Relaxed structures from a DFT study of these cases:
- bulk wurtzite AlN; stress-free
- bulk cubic perovskite SrRuO3; stress-free
- a shorted capacitor of wurtzite AlN (0001) between SrO-ended SrRuO3(001) electrodes; 8 cation planes thick, cubic perovskite SrRuO3 strained to fit the film, abrupt single-domain model

They can include metastable forms, forms that only their symmetry keeps from distorting, and reference structures, such as a clean host or a free molecule. Many lattices were held, and may come from another functional. Learned potentials proposed many of the starting structures, and made any amorphous part.

A periodic stack of film and electrode (72 Al, 72 N, 50 O, 15 Ru and 20 Sr atoms), relaxed in r2SCAN+rVV10 with its third lattice vector free:
229
Lattice="0 5.3705 0 -13.953 2.6853 0 1.3902 1.3984 34.5726" pbc="T T T"
Al -4.688 2.663 0.02
Al -13.94 2.722 0.069
Al -7.724 2.696 0.054
Al -12.414 5.38 0.055
Al -6.193 5.408 0.071
N -3.084 5.349 1.929
N -10.845 2.658 1.953
N -7.747 2.674 1.992
N -4.646 2.665 1.973
N -1.535 2.654 1.953
N -9.286 5.343 1.951
N -12.39 5.358 1.99
N -6.188 5.368 2.002
N 0.003 5.368 1.996
Al -3.085 3.562 2.416
Al 0.004 3.565 2.445
Al -10.83 6.245 2.444
Al -1.556 0.877 2.463
Al -12.383 3.564 2.454
Al -9.305 3.561 2.451
Al -6.191 3.569 2.457
Al -7.752 6.25 2.458
Al -4.623 6.246 2.45
N -1.543 0.879 4.412
N -12.388 3.563 4.406
N -9.299 3.564 4.409
N -6.19 3.562 4.409
N -3.086 3.565 4.387
N 0.01 3.563 4.405
N -10.839 6.249 4.402
N -7.747 6.249 4.414
N -4.632 6.247 4.402
Al -10.845 2.664 4.901
Al -7.745 2.672 4.892
Al -4.634 2.669 4.883
Al -1.541 2.672 4.893
Al -3.09 5.347 4.896
Al -12.389 5.354 4.889
Al -9.297 5.352 4.9
Al -6.188 5.356 4.885
Al 0.014 5.354 4.89
N -4.637 2.668 6.837
N -1.536 2.671 6.85
N -12.387 5.351 6.849
N -6.189 5.355 6.839
N -3.089 5.35 6.844
N 0.019 5.355 6.846
N -10.846 2.665 6.855
N -7.745 2.672 6.851
N -9.301 5.354 6.853
Al -1.536 0.875 7.325
Al -12.39 3.567 7.348
Al -9.299 3.564 7.339
Al -6.186 3.564 7.325
Al -3.091 3.562 7.335
Al 0.019 3.564 7.334
Al -7.744 6.246 7.323
Al -4.639 6.249 7.328
Al -10.847 6.251 7.351
N -1.532 0.871 9.266
N -12.385 3.571 9.322
N -9.306 3.565 9.293
N -6.185 3.563 9.281
N -3.091 3.562 9.286
N 0.028 3.565 9.289
N -7.746 6.241 9.267
N -4.638 6.25 9.281
N -10.847 6.256 9.324
Al -7.745 2.664 9.746
Al -1.53 2.663 9.748
Al -10.84 2.672 9.816
Al -4.639 2.664 9.777
Al -12.392 5.357 9.816
Al -9.289 5.354 9.784
Al -6.194 5.357 9.763
Al -3.083 5.358 9.765
Al 0.011 5.354 9.784
N -7.751 2.664 11.659
N -1.524 2.662 11.66
N -9.287 5.356 11.736
N -6.2 5.361 11.713
N -3.076 5.361 11.714
N 0.009 5.355 11.735
N -10.838 2.669 11.83
N -4.638 2.657 11.754
N -12.393 5.355 11.827
Al -1.533 0.907 12.226
Al -9.243 3.571 12.239
Al -6.224 3.558 12.174
Al -3.051 3.558 12.173
Al -0.034 3.572 12.242
Al -4.638 6.219 12.208
Al -7.743 6.278 12.223
Al -12.416 3.548 12.266
Al -10.816 6.232 12.266
N -3.033 3.55 14.074
N -6.24 3.55 14.075
N -7.745 6.302 14.149
N -9.203 3.576 14.166
N -0.073 3.577 14.168
N -4.637 6.192 14.202
N -1.529 6.301 14.152
N -12.423 3.544 14.295
N -10.808 6.227 14.303
Al -4.636 2.717 14.439
Al -6.268 5.306 14.6
Al -3.005 5.304 14.602
Al -12.479 5.4 14.587
Al -10.756 8.09 14.581
Al -9.177 5.324 14.745
Al -0.095 5.324 14.749
Al -7.694 2.671 14.844
Al -1.581 2.671 14.847
N -4.632 2.657 16.28
Al -4.635 6.254 16.345
Al -12.395 3.579 16.542
N -12.433 5.393 16.524
N -6.203 5.355 16.515
N -3.071 5.352 16.518
Al -10.835 6.263 16.519
N -10.799 8.077 16.513
N -9.245 5.383 16.692
N -0.029 5.381 16.694
N -7.651 2.732 16.839
N -1.62 2.728 16.842
Al -5.94 3.615 17.15
Al -3.325 3.613 17.162
Al -9.344 3.58 17.373
Al 0.061 3.582 17.391
Al -7.633 6.244 17.387
Al -1.638 6.242 17.392
O -4.64 3.799 18.486
O -9.74 3.494 19.053
O 0.447 3.539 19.077
O -7.472 6.033 19.11
O -1.803 6.012 19.11
Sr -4.588 5.979 19.889
Sr 0.697 6.039 19.938
Sr -10.005 6.132 19.868
Sr -7.476 3.483 20.023
Sr -1.788 3.536 20.125
O -11.621 4.752 20.992
O -3.283 2.081 21.238
O -11.6 7.433 21.196
O -5.955 7.446 21.256
Ru -10.262 3.455 21.527
O -0.436 2.109 21.617
O -6.01 4.729 21.565
O -3.252 4.802 21.615
Ru -12.944 6.084 21.568
Ru -7.348 6.149 21.599
O -8.785 7.493 21.564
O -8.851 4.834 21.683
Ru -1.875 6.185 21.737
Ru -4.643 3.364 21.826
O -0.402 4.802 21.964
O -10.429 3.349 23.518
O -12.539 5.929 23.519
O -7.084 6.433 23.534
Sr -7.547 3.497 23.598
Sr -10.13 6.18 23.589
O -4.161 3.171 23.725
Sr -4.599 6.033 23.749
O -2.145 6.407 23.663
Sr -12.895 8.779 23.682
Sr -1.713 3.495 23.757
O -8.893 4.941 25.248
O -6.119 4.547 25.318
O -0.303 4.792 25.272
O -0.348 2.088 25.432
O -8.56 7.601 25.523
Ru -10.102 3.427 25.612
Ru -12.903 6.087 25.61
Ru -7.299 6.1 25.561
Ru -1.741 6.149 25.641
Ru -4.51 3.399 25.658
O -3.196 4.864 25.653
O -5.683 7.225 25.744
O -11.424 7.341 25.717
O -11.602 4.636 25.819
O -3.002 2.207 26.142
O -9.812 3.49 27.544
O -7.439 5.957 27.539
Sr -10.023 6.066 27.503
Sr -7.232 3.369 27.585
O 0.765 3.438 27.562
O -4.7 3.62 27.586
O -1.462 6.02 27.613
Sr 1.039 6.041 27.589
Sr -4.426 6.131 27.687
Sr -1.714 3.464 27.784
O -11.286 7.263 29.186
O -3.103 2.126 29.445
O -11.777 4.518 29.391
O -3.136 4.805 29.531
O -5.723 7.221 29.487
Ru -4.565 3.432 29.607
Ru -10.095 3.459 29.581
Ru 1.128 3.46 29.638
Ru -7.37 6.111 29.65
O -8.362 7.819 29.629
O -6.124 4.582 29.656
O -9.044 5.118 29.695
Ru -1.687 6.152 29.693
O -0.479 2.316 29.839
O -0.156 4.961 29.786
O -12.442 6.189 31.433
O -10.314 8.676 31.395
O -4.517 3.387 31.482
O -1.951 6.143 31.549
O -7.277 6.173 31.514
Sr -4.544 6.119 31.73
Sr -7.266 3.396 31.825
Sr 1.07 6.187 31.763
Sr -1.891 3.366 31.881
Sr -9.948 6.084 31.902
N -3.251 2.276 34.049
N -0.147 2.262 33.989
N -7.913 4.912 34.051
N -1.704 4.896 34.106
N -11.005 4.989 34.101
N -4.812 5.02 34.133
N -9.442 7.598 34.064
N -12.55 7.702 34.14
N -6.341 7.68 34.092
Al -9.473 4.026 34.545
Al -7.873 6.718 34.537
Al -1.697 6.716 34.499
Al -0.115 4.044 34.553
